Relaxed structures: P-3m1 MgBr2(0001) on Pmn21 Cu2MgSiSe4(010)

4 cells of MgBr2(0001) on 1 of Cu2MgSiSe4(010), with [1-100] along [001]; the film is strained by +3.5% and −1.9% in the plane and +0.1% along its normal. The learned potential PET-MAD placed the film on the substrate, for up to three pairs of terminations. DFT then relaxed up to 6 Å on each side of the interface, with the rest of the substrate held and the rest of the film rigid, and the same atoms of each slab alone.

The interface (24 Br, 16 Cu, 20 Mg, 32 Se and 8 Si atoms), relaxed in r2SCAN+rVV10:
100
Lattice="6.4949 0 0 0 7.916 0 0 0 57.6" pbc="T T F"
Se 0.754 1.826 7.091
Se 0.754 6.089 7.092
Cu 2.919 1.979 7.91
Cu 2.916 5.93 7.914
Se 4.203 7.913 8.059
Si 0.026 0 8.251
Mg 0.155 3.958 8.429
Se 4.016 3.956 8.536
Se 0.713 0.002 10.459
Mg 3.303 7.915 10.485
Si 3.295 3.958 10.709
Se 1.009 3.958 10.841
Cu 6.491 1.954 11.657
Cu 6.491 5.962 11.657
Se 4.105 2.12 11.794
Se 4.105 5.796 11.794
Se 0.858 1.838 13.928
Se 0.858 6.078 13.928
Cu 3.244 2.004 14.065
Cu 3.244 5.912 14.065
Se 4.258 0 14.916
Si 0.057 0 15.046
Mg 0.078 3.958 15.199
Se 3.992 3.958 15.253
Se 0.745 0 17.231
Mg 3.325 0 17.286
Si 3.304 3.958 17.438
Se 1.01 3.958 17.569
Cu 6.491 1.954 18.419
Cu 6.491 5.962 18.419
Se 4.105 2.12 18.556
Se 4.105 5.796 18.556
Se 0.858 1.838 20.691
Se 0.858 6.078 20.691
Cu 3.244 2.004 20.828
Cu 3.244 5.912 20.828
Se 4.258 0 21.678
Si 0.057 0 21.808
Mg 0.078 3.958 21.961
Se 3.992 3.958 22.016
Se 0.745 0 23.994
Mg 3.325 0 24.048
Si 3.304 3.958 24.201
Se 1.01 3.958 24.331
Cu 6.491 1.954 25.182
Cu 6.491 5.962 25.182
Se 4.105 2.12 25.319
Se 4.105 5.796 25.319
Se 0.857 1.863 27.454
Se 0.857 6.059 27.453
Cu 3.24 2.014 27.584
Cu 3.24 5.906 27.583
Se 4.268 0.002 28.377
Si 0.062 0.003 28.528
Mg 0.067 3.961 28.805
Se 3.968 3.961 28.764
Se 0.793 0.003 30.717
Mg 3.411 0.012 30.768
Si 3.322 3.967 30.968
Se 1.003 3.961 31.225
Cu 6.248 1.99 31.395
Cu 6.249 5.93 31.394
Se 4.041 2.123 32.097
Se 4.039 5.814 32.093
Br 3.31 0.032 35.116
Br 0.082 2.01 35.074
Br 0.084 5.972 35.074
Br 3.295 3.989 35.162
Mg 5.497 0.034 36.578
Mg 2.241 2.013 36.61
Mg 5.492 3.992 36.584
Mg 2.243 5.97 36.61
Br 1.167 0.034 38.085
Br 4.431 2.005 38.081
Br 1.152 3.993 38.095
Br 4.433 5.979 38.082
Br 3.445 0.034 41.34
Br 0.198 2.013 41.34
Br 3.445 3.992 41.34
Br 0.198 5.971 41.34
Mg 5.613 0.035 42.829
Mg 2.366 2.014 42.829
Mg 5.613 3.993 42.829
Mg 2.366 5.972 42.829
Br 1.287 0.034 44.319
Br 4.535 2.013 44.319
Br 1.287 3.992 44.319
Br 4.535 5.971 44.319
Br 3.514 0.031 47.564
Br 0.267 2.01 47.564
Br 3.514 3.989 47.564
Br 0.267 5.968 47.564
Mg 5.69 0.031 49.05
Mg 2.442 2.01 49.05
Mg 5.69 3.989 49.05
Mg 2.442 5.968 49.05
Br 1.367 0.031 50.547
Br 4.614 2.01 50.547
Br 1.367 3.989 50.547
Br 4.614 5.968 50.547

The strained slab of P-3m1 MgBr2(0001) alone (24 Br and 12 Mg atoms), relaxed in r2SCAN+rVV10:
36
Lattice="6.4949 0 0 0 7.916 0 0 0 28.8" pbc="T T F"
Br 3.319 0.042 6.673
Br 0.071 2.021 6.676
Br 3.317 4.001 6.675
Br 0.069 5.979 6.675
Mg 5.49 0.044 8.171
Mg 2.245 2.024 8.172
Mg 5.489 4.002 8.171
Mg 2.244 5.984 8.173
Br 1.172 0.043 9.658
Br 4.422 2.021 9.661
Br 1.172 4 9.658
Br 4.422 5.98 9.66
Br 3.465 0.046 12.92
Br 0.217 2.025 12.92
Br 3.465 4.004 12.92
Br 0.217 5.983 12.92
Mg 5.633 0.047 14.41
Mg 2.385 2.026 14.41
Mg 5.633 4.005 14.41
Mg 2.385 5.984 14.41
Br 1.307 0.046 15.9
Br 4.555 2.025 15.9
Br 1.307 4.004 15.9
Br 4.555 5.983 15.9
Br 3.534 0.043 19.145
Br 0.287 2.022 19.145
Br 3.534 4.001 19.145
Br 0.287 5.98 19.145
Mg 5.71 0.043 20.63
Mg 2.462 2.022 20.63
Mg 5.71 4.001 20.63
Mg 2.462 5.98 20.63
Br 1.387 0.043 22.127
Br 4.634 2.022 22.127
Br 1.387 4.001 22.127
Br 4.634 5.98 22.127
